Relaxed point defects in C37W35 (Cm)

Each is one defect in a periodic cell, named by the atoms that it adds and removes. Nearby atoms may have rearranged, and its site needn't be the most stable one. Unless it was free, the lattice is the bulk crystal's, which may come from another functional.

One interstitial H atom (C37HW35), relaxed in LDA with the lattice free:
73
Lattice="0 -8.6358 0 7.5086 12.9537 -0.0058 0.009 0 11.245" pbc="T T T"
W 0 -5.784 0.027
W 0 -2.884 0.027
W 5.021 2.876 0.045
W 2.511 4.302 0.05
W 5.021 5.728 0.045
W 5.027 8.62 0.047
W 2.518 -1.429 0.055
W 2.518 1.397 0.055
C 6.772 4.302 0.753
C 1.67 -2.885 1.439
C 4.196 1.435 1.45
C 1.67 2.853 1.439
C 4.196 7.169 1.45
C 6.707 8.62 1.434
C 1.805 -0.016 1.534
C 6.633 2.947 1.453
C 4.154 4.302 1.47
C 6.633 5.656 1.453
W 0.015 -5.794 2.853
W 0.015 -2.874 2.853
W 2.536 -1.455 2.866
W 0.053 -0.016 2.884
W 2.536 1.424 2.866
W 5.007 2.865 2.878
W 2.507 4.302 2.864
W 5.007 5.739 2.878
W 5.039 8.62 2.858
C 6.705 8.62 4.25
C 1.678 -2.896 4.267
C 1.691 -0.016 4.278
C 4.193 1.417 4.274
C 1.678 2.864 4.267
C 4.18 4.302 4.269
C 6.697 5.735 4.268
C 4.193 7.187 4.274
C 6.697 11.505 4.268
W 0.021 -5.776 5.673
W 0.021 -2.892 5.673
W 2.525 -1.456 5.681
W 0.029 -0.016 5.696
W 2.525 1.424 5.681
W 5.03 2.865 5.679
W 2.521 4.302 5.675
W 5.03 5.738 5.679
W 5.031 8.62 5.672
C 1.692 -2.895 7.07
C 1.692 -0.016 7.093
C 4.197 1.421 7.076
C 1.692 2.863 7.07
C 4.195 4.302 7.072
C 6.703 5.735 7.085
C 4.197 7.183 7.076
C 6.694 8.62 7.069
C 6.703 11.504 7.085
W 0.018 -5.766 8.479
W 0.018 -2.902 8.479
W 2.534 -1.451 8.488
W 2.534 1.419 8.488
W 5.034 2.856 8.484
W 2.527 4.302 8.482
W 5.034 5.748 8.484
W 5.028 8.62 8.482
W 0.033 -0.016 8.559
C 6.658 5.816 9.821
C 6.658 11.423 9.821
C 1.686 -2.892 9.899
C 1.785 -0.016 9.852
C 4.195 1.43 9.897
C 1.686 2.86 9.899
C 4.191 4.302 9.893
C 4.195 7.174 9.897
C 6.703 8.62 9.886
H 0.038 -0.016 11.237
